Relaxed surfaces of Sr2Rh3Ge5 (Ibam)

Miller indices refer to the conventional cell with roughly a = 10.2 Å, b = 12.6 Å, c = 6.0 Å. A slab's termination, or an adsorbate's site, needn't be the most stable one. Unless it was free, the lattice is the bulk crystal's, which may come from another functional.

A (101) slab (20 Ge, 12 Rh and 8 Sr atoms), relaxed in RPBE:
40
Lattice="8.7291 0 0 -0.5089 8.7143 0 0 0 24.8048" pbc="T T F"
Rh 5.856 3.596 8.027
Ge 1.84 0.089 8.088
Ge 6.294 1.181 8.297
Sr 4.171 6.953 8.266
Sr 0.364 2.914 8.403
Ge 3.553 3.769 8.55
Ge 0.89 6.283 8.483
Rh 7.688 8.184 8.678
Ge 7.04 5.672 8.765
Rh 3.809 1.343 8.946
Rh 2.346 5.047 10.355
Ge 7.709 0.783 10.691
Ge 5.013 0.356 10.987
Ge 2.633 2.573 10.953
Sr 5.783 3.55 11.031
Ge -0.1 5.149 11.021
Rh 6.705 6.92 11.09
Sr 1.304 8.175 11.27
Ge 4.254 6.34 11.487
Rh 0.23 2.742 11.779
Rh 3.78 1.509 13.026
Ge 7.976 6.625 13.318
Sr 2.198 4.79 13.535
Rh 5.525 6.045 13.715
Sr 6.956 0.701 13.773
Ge 7.726 3.895 13.817
Ge 3.601 7.817 13.784
Ge 1.377 1.678 13.852
Ge 5.03 3.468 14.114
Rh 1.155 7.918 14.45
Rh 0.201 2.908 15.859
Ge 5.19 7.293 16.04
Rh 4.542 4.781 16.127
Ge 0.457 0.482 16.255
Ge 2.612 6.682 16.322
Sr 3.646 1.337 16.402
Ge 6.445 3.07 16.508
Sr 8.059 6.012 16.539
Ge 2.17 4.162 16.716
Rh 6.883 0.655 16.778

A (101) slab with H added as an adsorbate (20 Ge, 1 H, 12 Rh and 8 Sr atoms), relaxed in RPBE with the first 20 atoms held:
41
Lattice="8.7291 0 0 -0.5089 8.7143 0 0 0 24.8048" pbc="T T F"
Ge 1.84 0.089 6.838
Rh 5.856 3.596 6.777
Ge 6.294 1.181 7.047
Sr 4.171 6.953 7.016
Sr 0.364 2.914 7.153
Ge 0.89 6.283 7.233
Ge 3.553 3.769 7.3
Rh 7.688 8.184 7.428
Ge 7.04 5.672 7.515
Rh 3.809 1.343 7.696
Rh 2.346 5.047 9.105
Ge 7.709 0.783 9.441
Ge 5.013 0.356 9.737
Ge 2.633 2.573 9.703
Sr 5.783 3.55 9.781
Ge -0.1 5.149 9.771
Rh 6.705 6.92 9.84
Sr 1.304 8.175 10.02
Ge 4.254 6.34 10.237
Rh 0.23 2.742 10.529
Rh 3.757 1.512 11.793
Ge 7.968 6.637 12.075
Sr 2.189 4.785 12.268
Sr 6.928 0.716 12.504
Rh 5.518 6.046 12.455
Ge 3.592 7.82 12.537
Ge 1.357 1.673 12.607
Ge 7.725 3.903 12.573
Ge 5.019 3.479 12.871
Rh 1.152 7.917 13.198
Rh 0.128 2.899 14.643
Ge 5.19 7.301 14.759
Rh 4.507 4.778 14.882
Ge 0.395 0.495 14.96
Ge 2.61 6.677 15.028
Sr 3.624 1.324 15.219
Sr 8.068 6.057 15.29
Ge 6.418 3.163 15.358
Ge 2.123 4.162 15.435
Rh 6.769 0.766 15.6
H 5.549 0.629 16.697

A (101) slab with H added as an adsorbate (20 Ge, 1 H, 12 Rh and 8 Sr atoms), relaxed in RPBE with the first 20 atoms held:
41
Lattice="8.7291 0 0 -0.5089 8.7143 0 0 0 24.8048" pbc="T T F"
Ge 1.84 0.089 6.838
Rh 5.856 3.596 6.777
Ge 6.294 1.181 7.047
Sr 4.171 6.953 7.016
Sr 0.364 2.914 7.153
Ge 0.89 6.283 7.233
Ge 3.553 3.769 7.3
Rh 7.688 8.184 7.428
Ge 7.04 5.672 7.515
Rh 3.809 1.343 7.696
Rh 2.346 5.047 9.105
Ge 7.709 0.783 9.441
Ge 5.013 0.356 9.737
Ge 2.633 2.573 9.703
Sr 5.783 3.55 9.781
Ge -0.1 5.149 9.771
Rh 6.705 6.92 9.84
Sr 1.304 8.175 10.02
Ge 4.254 6.34 10.237
Rh 0.23 2.742 10.529
Rh 3.792 1.506 11.774
Ge 7.986 6.623 12.067
Sr 2.196 4.801 12.297
Sr 6.967 0.691 12.518
Rh 5.542 6.025 12.456
Ge 3.575 7.819 12.507
Ge 1.39 1.69 12.567
Ge 7.719 3.903 12.558
Ge 5.017 3.464 12.864
Rh 1.149 7.919 13.238
Rh 0.187 2.917 14.602
Ge 5.121 7.283 14.713
Rh 4.53 4.77 14.884
Ge 0.542 0.543 15.004
Ge 2.577 6.661 15.107
Sr 3.68 1.334 15.151
Ge 6.448 3.031 15.202
Sr 8.012 6.024 15.331
Ge 2.162 4.144 15.483
Rh 6.979 0.516 15.618
H 6.927 8.002 16.598

A (101) slab with H added as an adsorbate (20 Ge, 1 H, 12 Rh and 8 Sr atoms), relaxed in RPBE with the first 20 atoms held:
41
Lattice="8.7291 0 0 -0.5089 8.7143 0 0 0 24.8048" pbc="T T F"
Ge 1.84 0.089 6.838
Rh 5.856 3.596 6.777
Ge 6.294 1.181 7.047
Sr 4.171 6.953 7.016
Sr 0.364 2.914 7.153
Ge 0.89 6.283 7.233
Ge 3.553 3.769 7.3
Rh 7.688 8.184 7.428
Ge 7.04 5.672 7.515
Rh 3.809 1.343 7.696
Rh 2.346 5.047 9.105
Ge 7.709 0.783 9.441
Ge 5.013 0.356 9.737
Ge 2.633 2.573 9.703
Sr 5.783 3.55 9.781
Ge -0.1 5.149 9.771
Rh 6.705 6.92 9.84
Sr 1.304 8.175 10.02
Ge 4.254 6.34 10.237
Rh 0.23 2.742 10.529
Rh 3.755 1.474 11.781
Ge 7.938 6.625 12.077
Sr 2.184 4.788 12.297
Sr 6.928 0.701 12.528
Rh 5.502 6.02 12.468
Ge 1.365 1.677 12.605
Ge 7.706 3.879 12.577
Ge 3.584 7.788 12.559
Ge 4.999 3.464 12.852
Rh 1.129 7.92 13.175
Rh 0.235 2.917 14.607
Ge 5.159 7.279 14.831
Ge 0.442 0.469 14.998
Rh 4.573 4.809 14.959
Ge 2.543 6.776 15.128
Sr 3.626 1.382 15.165
Ge 6.456 3.044 15.171
Sr 8.031 6.012 15.324
Rh 6.871 0.643 15.533
Ge 2.15 4.248 15.475
H 4.655 4.725 16.561
